Relaxed structures: P-4m2 InGaSb2(001) [zincblende (100)] on Fd-3m Si(100)

4 cells of InGaSb2(001) on 5 of Si(100), with [010] along [01-3]; the film is strained by −3.4% and −3.4% in the plane and +3.5% along its normal. The learned potential PET-MAD placed the film on the substrate, for up to three pairs of terminations. DFT then relaxed up to 6 Å on each side of the interface, with the rest of the substrate held and the rest of the film rigid, and the same atoms of each slab alone.

The interface (16 Ga, 10 H, 16 In, 32 Sb and 85 Si atoms), relaxed in r2SCAN+rVV10:
159
Lattice="3.8403 7.6806 0 -7.6806 3.8403 0 0 0 64" pbc="T T F"
H -1.918 1.659 7.577
H -5.758 5.5 7.577
H -1.918 5.5 7.577
H 1.923 5.5 7.577
H -1.918 9.34 7.577
H -5.766 3.691 8.727
H -1.926 3.691 8.727
H -5.766 7.531 8.727
H -1.926 7.531 8.727
H 1.915 7.531 8.727
Si -1.92 2.223 8.951
Si -5.761 6.063 8.951
Si -1.92 6.063 8.951
Si 1.92 6.063 8.951
Si -1.92 9.904 8.951
Si -0.001 1.895 10.242
Si -3.842 5.736 10.242
Si -0.001 5.736 10.242
Si -3.842 9.576 10.242
Si -0.001 9.576 10.242
Si -3.84 3.818 11.598
Si 0 3.818 11.598
Si -3.84 7.658 11.598
Si 0 7.658 11.598
Si -3.84 11.498 11.598
Si -5.761 3.842 12.954
Si -1.921 3.842 12.954
Si 1.92 3.842 12.954
Si -1.921 7.683 12.954
Si 1.92 7.683 12.954
Si -1.92 1.92 14.309
Si -5.76 5.76 14.309
Si -1.92 5.76 14.309
Si 1.92 5.76 14.309
Si -1.92 9.601 14.309
Si -3.84 1.92 15.667
Si 0 1.92 15.667
Si -3.84 5.76 15.667
Si 0 5.76 15.667
Si -3.84 9.601 15.667
Si 0 0 17.024
Si -3.84 3.84 17.024
Si 0 3.84 17.024
Si -3.84 7.681 17.024
Si 0 7.681 17.024
Si -5.76 3.84 18.382
Si -1.92 3.84 18.382
Si 1.92 3.84 18.382
Si -1.92 7.681 18.382
Si 1.92 7.681 18.382
Si -1.92 1.92 19.74
Si -5.76 5.76 19.74
Si -1.92 5.76 19.74
Si 1.92 5.76 19.74
Si -1.92 9.601 19.74
Si -3.84 1.92 21.098
Si 0 1.92 21.098
Si -3.84 5.76 21.098
Si 0 5.76 21.098
Si -3.84 9.601 21.098
Si 0 0 22.456
Si -3.84 3.84 22.456
Si 0 3.84 22.456
Si -3.84 7.681 22.456
Si 0 7.681 22.456
Si -5.76 3.84 23.813
Si -1.92 3.84 23.813
Si 1.92 3.84 23.813
Si -1.92 7.681 23.813
Si 1.92 7.681 23.813
Si -1.92 1.92 25.171
Si -5.76 5.76 25.171
Si -1.92 5.76 25.171
Si 1.92 5.76 25.171
Si -1.92 9.601 25.171
Si 0.004 1.992 26.489
Si -0.021 5.852 26.542
Si -3.837 9.52 26.492
Si -3.821 5.699 26.551
Si -0.012 9.568 26.573
Si 3.836 7.673 27.669
Si -0.01 3.942 27.85
Si -3.793 7.608 27.91
Si -3.826 3.778 27.954
Si -0.03 7.707 28.052
Si -5.885 3.839 29.116
Si 1.917 3.889 29.169
Si 2.064 7.683 29.172
Si -1.865 3.797 29.311
Si -1.978 7.642 29.496
Si -6.338 5.794 30.335
Si 2.609 5.771 30.432
Si -1.093 1.867 30.478
Si -2.647 9.722 30.553
Si -2.293 5.581 30.761
Ga -4.537 5.506 31.875
Ga 1.276 6.443 32.28
Sb -5.6 3.208 32.819
Sb -1.971 1.25 32.897
Sb -0.721 4.893 32.854
Sb -3.942 7.736 33.113
In 0.028 0.219 34.581
In -3.918 2.188 34.765
In -2.268 6.249 34.776
In 1.65 4.159 34.852
Sb 0.697 2.178 36.505
Sb -3.09 4.225 36.504
Sb 2.668 6.183 36.496
Sb -1.137 8.032 36.553
Ga -1.157 3.267 38.055
Ga -4.997 5.187 38.055
Ga 0.763 7.107 38.055
Ga -3.077 9.028 38.055
Sb -2.126 1.351 39.589
Sb -5.966 3.271 39.589
Sb -0.206 5.191 39.589
Sb -4.046 7.111 39.589
In -0.206 0.388 41.36
In -4.047 2.308 41.36
In 1.714 4.229 41.36
In -2.127 6.149 41.36
Sb 0.76 2.305 43.129
Sb -3.08 4.225 43.129
Sb 2.68 6.145 43.129
Sb -1.16 8.066 43.129
Ga -1.157 3.267 44.665
Ga -4.997 5.187 44.665
Ga 0.763 7.107 44.665
Ga -3.077 9.028 44.665
Sb -2.126 1.351 46.199
Sb -5.966 3.271 46.199
Sb -0.206 5.191 46.199
Sb -4.046 7.111 46.199
In -0.206 0.388 47.97
In -4.047 2.308 47.97
In 1.714 4.229 47.97
In -2.127 6.149 47.97
Sb 0.76 2.305 49.739
Sb -3.08 4.225 49.739
Sb 2.68 6.145 49.739
Sb -1.16 8.066 49.739
Ga -1.157 3.267 51.275
Ga -4.997 5.187 51.275
Ga 0.763 7.107 51.275
Ga -3.077 9.028 51.275
Sb -2.116 1.357 52.792
Sb -5.967 3.261 52.79
Sb -0.207 5.182 52.79
Sb -4.036 7.118 52.792
In -0.201 0.388 54.59
In -4.044 2.304 54.586
In 1.717 4.225 54.586
In -2.121 6.149 54.59
Sb 1.07 2.153 56.421
Ga -1.159 3.268 56.449
Sb -3.388 4.38 56.419
Sb 2.373 6.3 56.419
Sb -0.85 7.914 56.421
Ga -3.079 9.028 56.449

The strained slab of P-4m2 InGaSb2(001) [zincblende (100)] alone (16 Ga, 16 In and 32 Sb atoms), relaxed in r2SCAN+rVV10:
64
Lattice="3.8403 7.6806 0 -7.6806 3.8403 0 0 0 38.4" pbc="T T F"
Sb -1.956 1.712 7.425
Sb -0.389 4.847 7.425
Ga -5.012 5.201 7.436
Ga 0.748 7.12 7.436
Sb -3.876 7.473 7.425
Sb -2.309 10.608 7.424
In -0.213 0.398 9.276
In -4.053 2.318 9.275
In 1.707 4.239 9.275
In -2.133 6.159 9.276
Sb 0.759 2.312 11.057
Sb -3.1 4.241 11.057
Sb 2.66 6.161 11.057
Sb -1.162 8.073 11.058
Ga -1.172 3.273 12.59
Ga -5.012 5.193 12.59
Ga 0.748 7.113 12.59
Ga -3.092 9.034 12.59
Sb -2.141 1.356 14.125
Sb -5.981 3.277 14.125
Sb -0.221 5.197 14.125
Sb -4.061 7.117 14.125
In -0.222 0.394 15.895
In -4.062 2.314 15.895
In 1.699 4.234 15.895
In -2.142 6.154 15.895
Sb 0.745 2.311 17.665
Sb -3.095 4.231 17.665
Sb 2.665 6.151 17.665
Sb -1.175 8.071 17.665
Ga -1.172 3.273 19.201
Ga -5.012 5.193 19.201
Ga 0.748 7.113 19.201
Ga -3.092 9.034 19.201
Sb -2.141 1.356 20.735
Sb -5.981 3.277 20.735
Sb -0.221 5.197 20.735
Sb -4.061 7.117 20.735
In -0.222 0.394 22.506
In -4.062 2.314 22.506
In 1.699 4.234 22.506
In -2.142 6.154 22.506
Sb 0.745 2.311 24.275
Sb -3.095 4.231 24.275
Sb 2.665 6.151 24.275
Sb -1.175 8.071 24.275
Ga -1.172 3.273 25.811
Ga -5.012 5.193 25.811
Ga 0.748 7.113 25.811
Ga -3.092 9.034 25.811
Sb -2.131 1.363 27.327
Sb -5.982 3.267 27.326
Sb -0.222 5.187 27.326
Sb -4.051 7.123 27.327
In -0.216 0.394 29.125
In -4.059 2.31 29.122
In 1.702 4.23 29.122
In -2.136 6.154 29.125
Sb 1.055 2.159 30.957
Ga -1.174 3.274 30.985
Sb -3.403 4.386 30.954
Sb 2.357 6.306 30.954
Sb -0.865 7.92 30.957
Ga -3.094 9.034 30.985

The interface (16 Ga, 10 H, 16 In, 32 Sb and 85 Si atoms), relaxed in r2SCAN+rVV10:
159
Lattice="3.8403 7.6806 0 -7.6806 3.8403 0 0 0 64" pbc="T T F"
H -1.918 1.659 7.158
H -5.758 5.5 7.158
H -1.918 5.5 7.158
H 1.923 5.5 7.158
H -1.918 9.34 7.158
H -5.766 3.691 8.307
H -1.926 3.691 8.307
H -5.766 7.531 8.307
H -1.926 7.531 8.307
H 1.915 7.531 8.307
Si -1.92 2.223 8.531
Si -5.761 6.063 8.531
Si -1.92 6.063 8.531
Si 1.92 6.063 8.531
Si -1.92 9.904 8.531
Si -0.001 1.895 9.822
Si -3.842 5.736 9.822
Si -0.001 5.736 9.822
Si -3.842 9.576 9.822
Si -0.001 9.576 9.822
Si -3.84 3.818 11.179
Si 0 3.818 11.179
Si -3.84 7.658 11.179
Si 0 7.658 11.179
Si -3.84 11.498 11.179
Si -5.761 3.842 12.535
Si -1.921 3.842 12.535
Si 1.92 3.842 12.535
Si -1.921 7.683 12.535
Si 1.92 7.683 12.535
Si -1.92 1.92 13.89
Si -5.76 5.76 13.89
Si -1.92 5.76 13.89
Si 1.92 5.76 13.89
Si -1.92 9.601 13.89
Si -3.84 1.92 15.247
Si 0 1.92 15.247
Si -3.84 5.76 15.247
Si 0 5.76 15.247
Si -3.84 9.601 15.247
Si 0 0 16.605
Si -3.84 3.84 16.605
Si 0 3.84 16.605
Si -3.84 7.681 16.605
Si 0 7.681 16.605
Si -5.76 3.84 17.963
Si -1.92 3.84 17.963
Si 1.92 3.84 17.963
Si -1.92 7.681 17.963
Si 1.92 7.681 17.963
Si -1.92 1.92 19.321
Si -5.76 5.76 19.321
Si -1.92 5.76 19.321
Si 1.92 5.76 19.321
Si -1.92 9.601 19.321
Si -3.84 1.92 20.678
Si 0 1.92 20.678
Si -3.84 5.76 20.678
Si 0 5.76 20.678
Si -3.84 9.601 20.678
Si 0 0 22.036
Si -3.84 3.84 22.036
Si 0 3.84 22.036
Si -3.84 7.681 22.036
Si 0 7.681 22.036
Si -5.76 3.84 23.394
Si -1.92 3.84 23.394
Si 1.92 3.84 23.394
Si -1.92 7.681 23.394
Si 1.92 7.681 23.394
Si -1.92 1.92 24.752
Si -5.76 5.76 24.752
Si -1.92 5.76 24.752
Si 1.92 5.76 24.752
Si -1.92 9.601 24.752
Si 0.006 1.985 26.066
Si -3.823 5.7 26.127
Si -0.021 5.853 26.115
Si -3.84 9.515 26.081
Si -0.01 9.581 26.158
Si 3.831 7.67 27.259
Si -0.006 3.937 27.411
Si -3.838 3.797 27.544
Si -3.793 7.594 27.5
Si -0.032 7.709 27.619
Si -5.897 3.852 28.719
Si 1.906 3.868 28.747
Si 2.048 7.662 28.755
Si -1.858 3.81 28.87
Si -1.96 7.64 29.073
Si -6.438 5.801 29.915
Si -1.163 1.869 30.044
Si 2.615 5.745 29.993
Si -2.654 9.713 30.126
Si -2.159 5.587 30.347
In -4.526 5.415 31.563
In 1.289 6.477 32.047
Sb -5.777 3.081 32.527
Sb -1.939 1.483 32.573
Sb -0.858 4.848 32.586
Sb -3.88 7.772 32.835
Ga -0.014 0.386 34.065
Ga -3.983 2.217 34.231
Ga -2.31 6.255 34.313
Ga 1.78 4.264 34.383
Sb 0.726 2.32 35.759
Sb -3.152 4.23 35.781
Sb 2.674 6.324 35.774
Sb -1.155 8.058 35.819
In -1.17 3.342 37.557
In -5.01 5.262 37.557
In 0.75 7.182 37.557
In -3.09 9.102 37.557
Sb -2.123 1.418 39.327
Sb -5.964 3.339 39.327
Sb -0.203 5.259 39.327
Sb -4.044 7.179 39.327
Ga -0.2 0.461 40.862
Ga -4.04 2.381 40.862
Ga 1.72 4.301 40.862
Ga -2.12 6.221 40.862
Sb 0.751 2.384 42.397
Sb -3.089 4.304 42.397
Sb 2.671 6.225 42.397
Sb -1.169 8.145 42.397
In -1.17 3.342 44.167
In -5.01 5.262 44.167
In 0.75 7.182 44.167
In -3.09 9.102 44.167
Sb -2.123 1.418 45.937
Sb -5.964 3.339 45.937
Sb -0.203 5.259 45.937
Sb -4.044 7.179 45.937
Ga -0.2 0.461 47.473
Ga -4.04 2.381 47.473
Ga 1.72 4.301 47.473
Ga -2.12 6.221 47.473
Sb 0.751 2.384 49.007
Sb -3.089 4.304 49.007
Sb 2.671 6.225 49.007
Sb -1.169 8.145 49.007
In -1.17 3.342 50.778
In -5.01 5.262 50.778
In 0.75 7.182 50.778
In -3.09 9.102 50.778
Sb -2.098 1.466 52.548
Sb -5.987 3.29 52.55
Sb -0.226 5.21 52.55
Sb -4.018 7.227 52.548
Ga -0.205 0.486 54.118
Ga -4.023 2.388 54.111
Ga 1.737 4.308 54.111
Ga -2.125 6.246 54.118
Sb -3.647 4.574 55.676
Sb -6.367 5.943 55.688
Sb 2.113 6.494 55.676
Sb -0.606 7.863 55.688
In -0.576 4.585 56.872
In -2.496 10.345 56.872

The strained slab of P-4m2 InGaSb2(001) [zincblende (100)] alone (16 Ga, 16 In and 32 Sb atoms), relaxed in r2SCAN+rVV10:
64
Lattice="3.8403 7.6806 0 -7.6806 3.8403 0 0 0 38.4" pbc="T T F"
In -5.016 5.26 7.003
In 0.745 7.18 7.004
Sb -1.886 1.919 7.207
Sb -0.466 4.76 7.205
Sb -3.806 7.679 7.206
Sb -2.386 10.521 7.205
Ga -0.215 0.459 8.829
Ga -4.056 2.38 8.828
Ga 1.704 4.3 8.828
Ga -2.136 6.219 8.829
Sb 0.767 2.368 10.402
Sb -3.122 4.311 10.402
Sb 2.639 6.232 10.402
Sb -1.153 8.128 10.401
In -1.18 3.336 12.165
In -5.02 5.256 12.165
In 0.74 7.176 12.165
In -3.1 9.097 12.165
Sb -2.133 1.413 13.934
Sb -5.974 3.333 13.934
Sb -0.213 5.253 13.934
Sb -4.053 7.173 13.934
Ga -0.21 0.455 15.47
Ga -4.05 2.375 15.47
Ga 1.71 4.295 15.47
Ga -2.13 6.215 15.47
Sb 0.741 2.378 17.004
Sb -3.099 4.298 17.004
Sb 2.661 6.219 17.004
Sb -1.179 8.139 17.004
In -1.18 3.336 18.775
In -5.02 5.256 18.775
In 0.74 7.176 18.775
In -3.1 9.097 18.775
Sb -2.133 1.413 20.544
Sb -5.974 3.333 20.544
Sb -0.213 5.253 20.544
Sb -4.053 7.173 20.544
Ga -0.21 0.455 22.08
Ga -4.05 2.375 22.08
Ga 1.71 4.295 22.08
Ga -2.13 6.215 22.08
Sb 0.741 2.378 23.615
Sb -3.099 4.298 23.615
Sb 2.661 6.219 23.615
Sb -1.179 8.139 23.615
In -1.18 3.336 25.385
In -5.02 5.256 25.385
In 0.74 7.176 25.385
In -3.1 9.097 25.385
Sb -2.108 1.461 27.155
Sb -5.997 3.284 27.157
Sb -0.236 5.204 27.157
Sb -4.028 7.221 27.155
Ga -0.215 0.48 28.726
Ga -4.033 2.382 28.719
Ga 1.727 4.302 28.719
Ga -2.135 6.24 28.726
Sb -3.657 4.568 30.283
Sb -6.377 5.937 30.296
Sb 2.103 6.488 30.283
Sb -0.616 7.857 30.296
In -0.586 4.579 31.48
In -2.506 10.339 31.48
